Relaxed structures: Pm-3m LaSn3(110) on P4/mbm Hf3Ge2(100)

3 cells of LaSn3(110) on 4 of Hf3Ge2(100), with [1-10] along [010]; the film is strained by +4.8% and +2.7% in the plane and −2.2% along its normal. The learned potential PET-MAD placed the film on the substrate, for up to three pairs of terminations. DFT then relaxed up to 6 Å on each side of the interface, with the rest of the substrate held and the rest of the film rigid, and the same atoms of each slab alone.

The interface (32 Ge, 48 Hf, 12 La and 36 Sn atoms), relaxed in r2SCAN+rVV10:
128
Lattice="0 7.0883 0 -14.7365 0 0 0 0 40.32" pbc="T T F"
Ge -11.052 2.689 7.134
Ge -7.368 2.689 7.134
Ge -3.684 2.689 7.134
Ge 0 2.689 7.134
Hf -12.896 4.573 7.571
Hf -9.211 4.573 7.571
Hf -5.527 4.573 7.571
Hf -1.843 4.573 7.571
Hf -12.896 1.265 8.536
Hf -9.212 1.265 8.536
Hf -5.528 1.265 8.536
Hf -1.844 1.265 8.536
Ge -11.053 6.18 8.724
Ge -7.368 6.18 8.724
Ge -3.684 6.18 8.724
Ge 0 6.18 8.724
Hf -11.051 3.55 9.789
Hf -7.367 3.55 9.789
Hf -3.683 3.55 9.789
Hf 0.001 3.55 9.789
Ge -11.052 0.92 10.654
Ge -7.368 0.92 10.654
Ge -3.684 0.92 10.654
Ge 0 0.92 10.654
Hf -12.895 5.891 10.911
Hf -9.211 5.891 10.911
Hf -5.527 5.891 10.911
Hf -1.842 5.891 10.911
Hf -12.895 2.339 12.081
Hf -9.21 2.339 12.081
Hf -5.526 2.339 12.081
Hf -1.842 2.339 12.081
Ge -11.052 4.47 12.36
Ge -7.368 4.47 12.36
Ge -3.684 4.47 12.36
Ge 0 4.47 12.36
Hf -11.052 0 13.286
Hf -7.368 0 13.286
Hf -3.684 0 13.286
Hf 0 0 13.286
Ge -11.052 2.619 14.211
Ge -7.368 2.619 14.211
Ge -3.684 2.619 14.211
Ge 0 2.619 14.211
Hf -12.895 4.749 14.49
Hf -9.21 4.749 14.49
Hf -5.526 4.749 14.49
Hf -1.842 4.749 14.49
Hf -9.232 1.206 15.64
Hf -5.526 1.213 15.601
Hf -1.821 1.206 15.641
Hf -12.895 1.213 15.693
Ge -7.383 6.165 15.884
Ge -3.67 6.165 15.884
Ge -14.73 6.161 15.958
Ge -11.059 6.161 15.958
Hf -7.394 3.547 16.791
Hf -3.658 3.547 16.791
Hf -11.04 3.545 16.855
Hf -0.012 3.545 16.855
Ge -7.412 0.926 17.726
Ge -3.64 0.926 17.728
Ge -11.023 0.947 17.877
Ge -0.03 0.947 17.878
Hf -5.526 5.957 17.931
Hf -12.894 5.908 18.123
Hf -9.17 5.875 18.079
Hf -1.883 5.875 18.081
Hf -5.527 2.309 18.985
Hf -12.895 2.412 19.192
Hf -9.117 2.431 19.191
Hf -1.935 2.431 19.192
Ge -7.161 4.419 19.396
Ge -3.892 4.419 19.397
Ge -11.004 4.422 19.479
Ge -0.048 4.423 19.48
Hf -7.058 0.044 20.332
Hf -3.997 0.044 20.336
Hf -10.842 0.091 20.515
Hf -0.21 0.091 20.517
Sn -8.842 5.097 21.309
Sn -2.212 5.096 21.312
Sn -12.893 5.202 21.369
Sn -12.893 1.6 21.98
Sn -8.508 1.711 22.052
Sn -2.544 1.712 22.053
La -5.534 3.946 22.099
Sn -5.536 0.338 22.985
La -10.71 3.697 23.378
La -0.337 3.697 23.378
Sn -10.674 0.063 23.46
Sn -0.376 0.065 23.461
Sn -7.843 5.413 24.909
Sn -3.199 5.41 24.915
Sn -7.848 2.322 24.991
Sn -3.193 2.322 24.993
Sn -12.89 1.893 25.075
Sn -12.891 5.444 25.163
La -10.433 0.282 26.63
La -5.521 0.282 26.63
La -0.609 0.282 26.63
Sn -10.433 3.826 26.63
Sn -5.521 3.826 26.63
Sn -0.609 3.826 26.63
Sn -12.889 2.054 28.283
Sn -7.977 2.054 28.283
Sn -3.065 2.054 28.283
Sn -12.889 5.598 28.283
Sn -7.977 5.598 28.283
Sn -3.065 5.598 28.283
Sn -10.438 0.281 29.807
Sn -5.526 0.281 29.807
Sn -0.613 0.281 29.807
La -10.435 3.828 29.812
La -5.523 3.828 29.812
La -0.611 3.828 29.812
Sn -12.889 5.399 31.75
Sn -7.976 5.399 31.75
Sn -3.064 5.399 31.75
Sn -12.888 2.271 31.751
Sn -7.976 2.271 31.751
Sn -3.064 2.271 31.751
La -10.434 0.293 32.91
La -5.522 0.293 32.91
La -0.61 0.293 32.91
Sn -10.442 3.84 33.283
Sn -5.53 3.84 33.283
Sn -0.618 3.84 33.283

The strained slab of Pm-3m LaSn3(110) alone (12 La and 36 Sn atoms), relaxed in r2SCAN+rVV10:
48
Lattice="0 7.0883 0 -14.7365 0 0 0 0 25.6" pbc="T T F"
Sn -12.896 1.644 7.019
Sn -7.984 1.644 7.019
Sn -3.072 1.645 7.02
Sn -12.895 5.799 7.021
Sn -7.984 5.799 7.021
Sn -3.071 5.799 7.022
Sn -10.439 0.178 8.39
Sn -5.528 0.178 8.39
Sn -0.615 0.178 8.39
La -10.437 3.721 8.51
La -5.525 3.722 8.51
La -0.612 3.721 8.51
Sn -12.89 2.03 10.199
Sn -7.978 2.03 10.199
Sn -3.066 2.03 10.199
Sn -12.891 5.412 10.2
Sn -7.979 5.412 10.2
Sn -3.067 5.411 10.2
La -10.433 0.177 11.821
La -5.521 0.177 11.821
La -0.609 0.177 11.821
Sn -10.433 3.721 11.821
Sn -5.521 3.721 11.821
Sn -0.609 3.721 11.821
Sn -12.889 1.949 13.474
Sn -7.977 1.949 13.474
Sn -3.065 1.949 13.474
Sn -12.889 5.494 13.474
Sn -7.977 5.494 13.474
Sn -3.065 5.494 13.474
Sn -10.437 0.176 14.998
Sn -5.525 0.176 14.998
Sn -0.613 0.176 14.998
La -10.435 3.723 15.003
La -5.523 3.723 15.003
La -0.611 3.723 15.003
Sn -12.888 2.166 16.942
Sn -7.976 2.166 16.942
Sn -3.063 2.166 16.942
Sn -12.888 5.294 16.941
Sn -7.976 5.294 16.941
Sn -3.064 5.294 16.941
La -10.434 0.189 18.101
La -5.522 0.189 18.101
La -0.61 0.189 18.101
Sn -10.442 3.735 18.475
Sn -5.53 3.735 18.475
Sn -0.617 3.735 18.475

The interface (32 Ge, 48 Hf, 12 La and 36 Sn atoms), relaxed in r2SCAN+rVV10:
128
Lattice="0 7.0883 0 -14.7365 0 0 0 0 40.32" pbc="T T F"
Ge -11.052 2.689 7.102
Ge -7.368 2.689 7.102
Ge -3.684 2.689 7.102
Ge 0 2.689 7.102
Hf -12.896 4.573 7.539
Hf -9.211 4.573 7.539
Hf -5.527 4.573 7.539
Hf -1.843 4.573 7.539
Hf -12.896 1.265 8.504
Hf -9.212 1.265 8.504
Hf -5.528 1.265 8.504
Hf -1.844 1.265 8.504
Ge -11.053 6.18 8.692
Ge -7.368 6.18 8.692
Ge -3.684 6.18 8.692
Ge 0 6.18 8.692
Hf -11.051 3.55 9.757
Hf -7.367 3.55 9.757
Hf -3.683 3.55 9.757
Hf 0.001 3.55 9.757
Ge -11.052 0.92 10.622
Ge -7.368 0.92 10.622
Ge -3.684 0.92 10.622
Ge 0 0.92 10.622
Hf -12.895 5.891 10.879
Hf -9.211 5.891 10.879
Hf -5.527 5.891 10.879
Hf -1.842 5.891 10.879
Hf -12.895 2.339 12.049
Hf -9.21 2.339 12.049
Hf -5.526 2.339 12.049
Hf -1.842 2.339 12.049
Ge -11.052 4.47 12.328
Ge -7.368 4.47 12.328
Ge -3.684 4.47 12.328
Ge 0 4.47 12.328
Hf -11.052 0 13.254
Hf -7.368 0 13.254
Hf -3.684 0 13.254
Hf 0 0 13.254
Ge -11.052 2.619 14.179
Ge -7.368 2.619 14.179
Ge -3.684 2.619 14.179
Ge 0 2.619 14.179
Hf -12.895 4.749 14.458
Hf -9.21 4.749 14.458
Hf -5.526 4.749 14.458
Hf -1.842 4.749 14.458
Hf -12.878 1.212 15.613
Hf -9.21 1.208 15.63
Hf -5.543 1.212 15.613
Hf -1.842 1.214 15.59
Ge -14.716 6.171 15.849
Ge -3.705 6.17 15.849
Ge -11.042 6.157 15.918
Ge -7.378 6.157 15.918
Hf -14.72 3.547 16.778
Hf -3.701 3.547 16.778
Hf -11.017 3.547 16.852
Hf -7.404 3.547 16.852
Ge -3.683 0.932 17.727
Ge 0 0.932 17.727
Ge -11.056 0.936 17.798
Ge -7.364 0.936 17.798
Hf -1.842 5.897 17.886
Hf -12.904 5.884 18.022
Hf -5.517 5.884 18.022
Hf -9.21 5.87 18.11
Hf -12.945 2.387 19.133
Hf -5.475 2.387 19.133
Hf -1.842 2.389 19.089
Hf -9.21 2.381 19.179
Ge -3.622 4.472 19.383
Ge -0.062 4.471 19.383
Ge -11.128 4.458 19.608
Ge -7.293 4.458 19.608
Hf -3.373 7.067 20.268
Hf -0.311 7.066 20.268
Hf -11.217 7.088 20.362
Hf -7.203 7.088 20.362
Sn -9.21 1.376 22.037
Sn -13.316 1.5 21.96
Sn -5.104 1.501 21.96
La -9.21 4.712 22.105
La -13.633 4.789 22.116
La -4.786 4.791 22.116
Sn -1.841 6.972 22.952
Sn -11.429 6.828 23.493
Sn -6.992 6.829 23.492
Sn -1.841 3.237 23.567
Sn -11.586 3.112 23.93
Sn -6.832 3.113 23.931
La -14.196 1.118 25.269
La -4.223 1.117 25.269
Sn -14.225 4.701 25.34
Sn -4.194 4.7 25.34
Sn -9.21 4.903 25.407
La -9.209 1.293 25.461
Sn -11.666 2.98 26.981
Sn -6.753 2.98 26.981
Sn -1.841 2.98 26.981
Sn -11.666 6.524 26.981
Sn -6.753 6.524 26.981
Sn -1.841 6.524 26.981
Sn -14.122 1.208 28.634
Sn -9.21 1.208 28.634
Sn -4.297 1.208 28.634
La -14.122 4.752 28.634
La -9.21 4.752 28.634
La -4.297 4.752 28.634
Sn -11.666 2.904 30.222
Sn -6.754 2.904 30.222
Sn -1.842 2.904 30.222
Sn -11.66 6.598 30.231
Sn -6.748 6.598 30.231
Sn -1.836 6.598 30.231
La -14.124 1.212 31.918
La -9.212 1.212 31.918
La -4.3 1.212 31.918
Sn -14.131 4.754 32.009
Sn -9.219 4.754 32.009
Sn -4.307 4.754 32.009
Sn -11.669 3.287 33.326
Sn -6.757 3.287 33.326
Sn -1.845 3.287 33.326
Sn -11.682 6.211 33.333
Sn -6.77 6.211 33.333
Sn -1.858 6.211 33.333

The strained slab of Pm-3m LaSn3(110) alone (12 La and 36 Sn atoms), relaxed in r2SCAN+rVV10:
48
Lattice="0 7.0883 0 -14.7365 0 0 0 0 25.6" pbc="T T F"
Sn -14.13 1.244 7.194
Sn -9.221 1.243 7.193
Sn -4.308 1.244 7.194
La -14.117 4.788 7.456
La -9.205 4.788 7.456
La -4.294 4.788 7.456
Sn -11.66 2.833 8.671
Sn -6.747 2.833 8.67
Sn -1.835 2.833 8.672
Sn -11.661 6.741 8.672
Sn -6.748 6.74 8.672
Sn -1.837 6.74 8.674
La -14.113 1.238 10.572
La -9.2 1.239 10.571
La -4.288 1.239 10.571
Sn -14.126 4.782 10.574
Sn -9.212 4.783 10.574
Sn -4.3 4.783 10.573
Sn -11.66 3.01 12.13
Sn -6.747 3.01 12.13
Sn -1.835 3.01 12.13
Sn -11.66 6.554 12.13
Sn -6.747 6.554 12.13
Sn -1.835 6.554 12.13
Sn -14.116 1.238 13.783
Sn -9.204 1.238 13.783
Sn -4.291 1.238 13.783
La -14.116 4.782 13.783
La -9.204 4.782 13.783
La -4.291 4.782 13.783
Sn -11.661 2.934 15.371
Sn -6.748 2.934 15.371
Sn -1.836 2.934 15.371
Sn -11.654 6.628 15.38
Sn -6.742 6.628 15.38
Sn -1.83 6.628 15.38
La -14.118 1.242 17.067
La -9.206 1.242 17.067
La -4.294 1.242 17.067
Sn -14.125 4.784 17.158
Sn -9.213 4.784 17.158
Sn -4.301 4.784 17.158
Sn -11.663 3.317 18.475
Sn -6.751 3.317 18.475
Sn -1.839 3.317 18.475
Sn -11.676 6.241 18.481
Sn -6.764 6.241 18.481
Sn -1.852 6.241 18.481

The interface (32 Ge, 48 Hf, 12 La and 36 Sn atoms), relaxed in r2SCAN+rVV10:
128
Lattice="0 7.0883 0 -14.7365 0 0 0 0 40.32" pbc="T T F"
Ge -11.052 2.689 6.844
Ge -7.368 2.689 6.844
Ge -3.684 2.689 6.844
Ge 0 2.689 6.844
Hf -12.896 4.573 7.281
Hf -9.211 4.573 7.281
Hf -5.527 4.573 7.281
Hf -1.843 4.573 7.281
Hf -12.896 1.265 8.246
Hf -9.212 1.265 8.246
Hf -5.528 1.265 8.246
Hf -1.844 1.265 8.246
Ge -11.053 6.18 8.434
Ge -7.368 6.18 8.434
Ge -3.684 6.18 8.434
Ge 0 6.18 8.434
Hf -11.051 3.55 9.499
Hf -7.367 3.55 9.499
Hf -3.683 3.55 9.499
Hf 0.001 3.55 9.499
Ge -11.052 0.92 10.364
Ge -7.368 0.92 10.364
Ge -3.684 0.92 10.364
Ge 0 0.92 10.364
Hf -12.895 5.891 10.621
Hf -9.211 5.891 10.621
Hf -5.527 5.891 10.621
Hf -1.842 5.891 10.621
Hf -12.895 2.339 11.791
Hf -9.21 2.339 11.791
Hf -5.526 2.339 11.791
Hf -1.842 2.339 11.791
Ge -11.052 4.47 12.071
Ge -7.368 4.47 12.071
Ge -3.684 4.47 12.071
Ge 0 4.47 12.071
Hf -11.052 0 12.996
Hf -7.368 0 12.996
Hf -3.684 0 12.996
Hf 0 0 12.996
Ge -11.052 2.619 13.921
Ge -7.368 2.619 13.921
Ge -3.684 2.619 13.921
Ge 0 2.619 13.921
Hf -12.895 4.749 14.201
Hf -9.21 4.749 14.201
Hf -5.526 4.749 14.201
Hf -1.842 4.749 14.201
Hf -12.892 1.208 15.312
Hf -9.191 1.212 15.364
Hf -5.527 1.207 15.398
Hf -1.862 1.212 15.362
Ge -11.039 6.167 15.587
Ge -0.012 6.167 15.585
Ge -7.359 6.155 15.654
Ge -3.694 6.156 15.652
Hf -10.998 3.547 16.515
Hf -0.049 3.548 16.512
Hf -7.35 3.54 16.6
Hf -3.708 3.541 16.597
Ge -14.704 0.904 17.438
Ge -11.082 0.905 17.447
Ge -7.363 0.925 17.574
Ge -3.69 0.923 17.57
Hf -12.893 5.853 17.658
Hf -1.815 5.893 17.746
Hf -9.237 5.893 17.754
Hf -5.529 5.901 17.825
Hf -12.897 2.443 18.711
Hf -9.297 2.344 18.809
Hf -1.752 2.35 18.787
Hf -5.524 2.363 18.973
Ge -14.72 4.471 19.168
Ge -11.07 4.467 19.17
Ge -3.676 4.507 19.244
Ge -7.379 4.504 19.25
Hf -14.477 7.049 20.012
Hf -11.334 7.042 20.021
Hf -7.691 7.016 20.202
Hf -3.333 7.018 20.197
Sn -7.663 2.629 21.202
Sn -3.349 2.635 21.193
Sn -12.902 2.086 21.523
La -5.511 4.747 22.136
Sn -5.501 0.906 22.193
La -10.313 4.318 22.158
La -0.701 4.298 22.165
Sn -9.884 0.809 22.307
Sn -1.152 0.771 22.337
Sn -12.883 6.57 22.985
Sn -7.907 6.343 23.868
Sn -3.104 6.302 23.917
Sn -7.905 3.134 24.179
Sn -3.113 3.104 24.177
Sn -12.866 3.303 24.185
Sn -10.382 4.637 25.548
La -10.439 1.026 25.605
La -0.543 1.009 25.609
La -5.511 1.08 25.624
Sn -5.516 4.638 25.585
Sn -0.618 4.613 25.551
Sn -12.867 2.777 27.292
Sn -7.954 2.777 27.292
Sn -3.042 2.777 27.292
Sn -12.867 6.322 27.292
Sn -7.954 6.322 27.292
Sn -3.042 6.322 27.292
Sn -10.417 1.028 28.913
Sn -5.505 1.028 28.913
Sn -0.593 1.028 28.913
La -10.415 4.588 28.873
La -5.502 4.588 28.873
La -0.59 4.588 28.873
Sn -12.871 2.768 30.463
Sn -7.959 2.768 30.463
Sn -3.046 2.768 30.463
Sn -12.866 6.177 30.62
Sn -7.954 6.177 30.62
Sn -3.042 6.177 30.62
La -10.417 1.096 32.09
La -5.505 1.096 32.09
La -0.593 1.096 32.09
Sn -10.421 4.675 32.471
Sn -5.509 4.675 32.471
Sn -0.596 4.675 32.471
Sn -12.879 6.258 33.571
Sn -7.966 6.258 33.571
Sn -3.054 6.258 33.571

The strained slab of Pm-3m LaSn3(110) alone (12 La and 36 Sn atoms), relaxed in r2SCAN+rVV10:
48
Lattice="0 7.0883 0 -14.7365 0 0 0 0 25.6" pbc="T T F"
Sn -13.225 2.394 6.475
Sn -8.312 2.394 6.475
Sn -3.401 2.393 6.475
Sn -10.863 0.898 7.49
Sn -5.951 0.898 7.49
Sn -1.039 0.898 7.49
La -10.434 4.506 7.927
La -5.522 4.505 7.927
La -0.61 4.505 7.927
Sn -12.769 2.611 9.381
Sn -7.857 2.611 9.381
Sn -2.945 2.61 9.38
Sn -12.837 6.234 9.593
Sn -7.925 6.234 9.593
Sn -3.013 6.234 9.593
La -10.362 1.094 11.143
La -5.45 1.094 11.143
La -0.538 1.094 11.143
Sn -10.45 4.634 11.137
Sn -5.537 4.634 11.137
Sn -0.625 4.634 11.137
Sn -12.851 2.756 12.807
Sn -7.938 2.756 12.807
Sn -3.026 2.756 12.807
Sn -12.851 6.301 12.807
Sn -7.938 6.301 12.807
Sn -3.026 6.301 12.807
Sn -10.401 1.007 14.429
Sn -5.489 1.007 14.429
Sn -0.577 1.007 14.429
La -10.399 4.567 14.389
La -5.486 4.567 14.389
La -0.574 4.567 14.389
Sn -12.855 2.747 15.978
Sn -7.943 2.747 15.978
Sn -3.031 2.747 15.978
Sn -12.85 6.156 16.136
Sn -7.938 6.156 16.136
Sn -3.026 6.156 16.136
La -10.401 1.075 17.606
La -5.489 1.075 17.606
La -0.577 1.075 17.606
Sn -10.405 4.654 17.987
Sn -5.493 4.654 17.987
Sn -0.581 4.654 17.987
Sn -12.863 6.237 19.086
Sn -7.95 6.237 19.086
Sn -3.038 6.237 19.086
